Relaxed structures: In0.3125Ga0.6875N/In0.0625Al0.9375N on In0.0625Ga0.9375N(0001)

Each layer is strained to the substrate's lattice, and an alloy is one quasirandom cell.

Bulk In0.0625Al0.9375N, strained in its (0001) plane (In0.0625Al0.9375N), relaxed in r2SCAN+rVV10:
{"group": "P3m1", "cell": {"a": 6.408, "c": 9.9}, "sites": [["Al", "1a", 0, 0, 0.6212], ["Al", "1c", "2/3", "1/3", 0.3708], ["Al", "1c", "2/3", "1/3", 0.8718], ["Al", "3d", 0.0027, 0.5014, 0.1211], ["Al", "3d", 0.1683, 0.3367, 0.3773], ["Al", "3d", 0.1688, 0.3376, 0.8674], ["Al", "3d", 0.5009, 0.0018, 0.6223], ["In", "1a", 0, 0, 0.1208], ["N", "1a", 0, 0, 0.3369], ["N", "1a", 0, 0, 0.8159], ["N", "1c", "2/3", "1/3", 0.0663], ["N", "1c", "2/3", "1/3", 0.5636], ["N", "3d", 0.0011, 0.5005, 0.3158], ["N", "3d", 0.168, 0.336, 0.5689], ["N", "3d", 0.1802, 0.3603, 0.0582], ["N", "3d", 0.5014, 0.0028, 0.8133]]}

A superlattice of the two layers (22 Al, 15 Ga, 11 In and 48 N atoms), relaxed in r2SCAN:
96
Lattice="6.408 0 0 -3.204 5.5495 0 0 0 31.1881" pbc="T T T"
N 1.706 0.957 0.616
N 4.7 0.975 0.644
N 3.215 3.593 0.559
N -0.013 3.731 0.557
Ga 3.188 1.867 1.346
In 0.014 1.861 1.4
In 1.62 4.605 1.42
In -1.62 4.616 1.462
N 3.103 1.928 3.34
N 1.611 4.517 3.542
N 0.094 1.916 3.555
N -1.609 4.621 3.61
Ga 1.634 0.945 4.144
In 4.762 0.947 4.172
Ga 0.011 3.717 4.207
Ga 3.194 3.678 4.19
N 1.724 0.881 6.094
N 0.013 3.809 6.146
N 3.209 3.688 6.177
N 4.72 0.876 6.279
Ga -1.591 4.637 6.793
Ga 3.2 1.849 6.857
In 0.041 1.851 6.87
Ga 1.608 4.617 6.852
N 3.192 1.848 8.806
N -1.608 4.634 8.775
N 1.607 4.622 8.822
N 0.002 1.838 8.989
Ga -0.01 3.719 9.445
Ga 3.212 3.69 9.429
Ga 1.626 0.913 9.488
Ga 4.775 0.923 9.48
N -0.018 3.725 11.342
N 1.7 0.959 11.417
N 4.703 0.978 11.433
N 3.219 3.597 11.362
Ga 3.189 1.868 12.132
In 0.01 1.863 12.203
In 1.616 4.605 12.2
In -1.616 4.618 12.259
N 3.099 1.929 14.128
N 1.61 4.513 14.326
N 0.09 1.915 14.366
N -1.614 4.62 14.404
Ga 1.638 0.942 14.945
In 4.751 0.94 14.965
Ga 0.008 3.724 15
Ga 3.19 3.675 14.994
N 1.76 0.86 16.898
N 0.011 3.854 16.937
N 3.206 3.688 16.995
N 4.679 0.855 17.079
Al -1.585 4.636 17.544
Al 3.2 1.845 17.608
In 0.037 1.856 17.577
Al 1.597 4.62 17.594
N 3.186 1.85 19.497
N -1.603 4.63 19.456
N 1.596 4.612 19.489
N 0 1.849 19.689
Al 3.202 3.701 20.049
Al 1.609 0.913 20.109
Al 4.786 0.913 20.088
Al -0.006 3.715 20.1
N 3.205 3.7 21.926
N 1.61 0.912 21.978
N 4.79 0.915 21.964
N -0.007 3.713 21.97
Al -0.006 1.848 22.506
Al 3.202 1.856 22.512
Al -1.612 4.617 22.522
Al 1.605 4.619 22.512
N -0.004 1.848 24.403
N 3.201 1.863 24.377
N -1.618 4.612 24.385
N 1.611 4.613 24.377
Al 1.619 0.911 24.925
Al 4.782 0.909 24.926
Al -0.002 3.72 24.935
Al 3.2 3.697 24.971
N 1.728 0.847 26.785
N 4.673 0.845 26.784
N -0.001 3.843 26.799
N 3.2 3.697 26.866
In -0.005 1.839 27.43
Al 3.201 1.829 27.414
Al -1.595 4.631 27.421
Al 1.588 4.632 27.428
N 3.202 1.84 29.304
N -1.607 4.629 29.318
N 1.602 4.631 29.33
N -0.004 1.836 29.54
Al 1.63 0.916 29.94
Al -0.007 3.718 29.916
Al 3.206 3.684 29.873
Al 4.772 0.923 29.956

A superlattice of the two layers (23 Al, 17 Ga, 8 In and 48 N atoms), relaxed in r2SCAN:
96
Lattice="6.408 0 0 -3.204 5.5495 0 0 0 31.1881" pbc="T T T"
N 0.098 1.905 0.685
N 3.116 1.918 0.679
N 1.618 4.511 0.68
N -1.609 4.616 0.735
Ga 1.617 0.927 1.364
In 4.802 0.919 1.405
Ga 0.013 3.709 1.37
Ga 3.198 3.695 1.408
N 1.699 0.871 3.326
N 0.007 3.804 3.34
N 3.202 3.696 3.408
N 4.72 0.87 3.517
Ga -1.593 4.629 4.034
Ga 3.188 1.844 4.078
In 0.033 1.859 4.125
Ga 1.596 4.609 4.092
N -1.611 4.625 6.032
N 3.185 1.843 6.05
N 1.597 4.613 6.077
N -0.003 1.834 6.252
Ga 4.768 0.916 6.742
Ga -0.016 3.714 6.725
Ga 3.205 3.683 6.694
Ga 1.622 0.907 6.753
N 3.214 3.596 8.647
N -0.021 3.722 8.631
N 1.695 0.954 8.697
N 4.699 0.973 8.708
Ga 3.186 1.863 9.423
In 0.004 1.857 9.496
In 1.611 4.606 9.504
In -1.62 4.616 9.56
N 3.104 1.923 11.447
N 1.608 4.516 11.648
N 0.088 1.912 11.669
N -1.611 4.62 11.723
Ga 1.632 0.944 12.268
In 4.757 0.942 12.311
Ga 0.009 3.716 12.327
Ga 3.191 3.675 12.312
N 1.725 0.882 14.238
N 3.208 3.689 14.323
N 0.011 3.814 14.277
N 4.717 0.877 14.431
In 0.042 1.859 15.015
Ga 3.197 1.851 15.028
Ga -1.588 4.636 14.956
Ga 1.603 4.613 15.01
N 3.193 1.852 17.006
N -1.6 4.631 16.965
N 1.599 4.617 16.996
N 0.005 1.853 17.15
Al 1.609 0.918 17.604
Al 4.796 0.918 17.586
Al -0.003 3.713 17.597
Al 3.206 3.704 17.553
N 3.208 3.703 19.446
N 1.61 0.918 19.489
N 4.797 0.921 19.478
N -0.003 3.713 19.485
Al -0.002 1.851 20.038
Al 3.205 1.859 20.037
Al -1.608 4.622 20.047
Al 1.609 4.623 20.037
N 3.205 1.865 21.919
N -1.613 4.619 21.926
N 1.614 4.619 21.919
N 0 1.851 21.95
Al 1.624 0.915 22.486
Al 4.786 0.914 22.486
Al 0.002 3.724 22.487
Al 3.204 3.7 22.523
N 1.732 0.853 24.362
N 4.678 0.851 24.361
N 3.204 3.7 24.438
N 0.003 3.848 24.362
In 0 1.85 25.017
Al 3.206 1.835 25.009
Al -1.587 4.633 25.002
Al 1.59 4.634 25.009
N 3.208 1.845 26.927
N -1.595 4.628 26.914
N 1.6 4.63 26.927
N 0.001 1.85 27.142
Al 3.21 3.703 27.495
Al 1.621 0.911 27.554
Al 4.791 0.916 27.572
Al -0.002 3.723 27.554
N 1.62 0.909 29.437
N -0.004 3.721 29.436
N 3.214 3.705 29.393
N 4.797 0.918 29.467
Al 0.02 1.861 29.976
Al 3.191 1.867 29.997
Al -1.604 4.622 30.016
Al 1.611 4.604 29.997
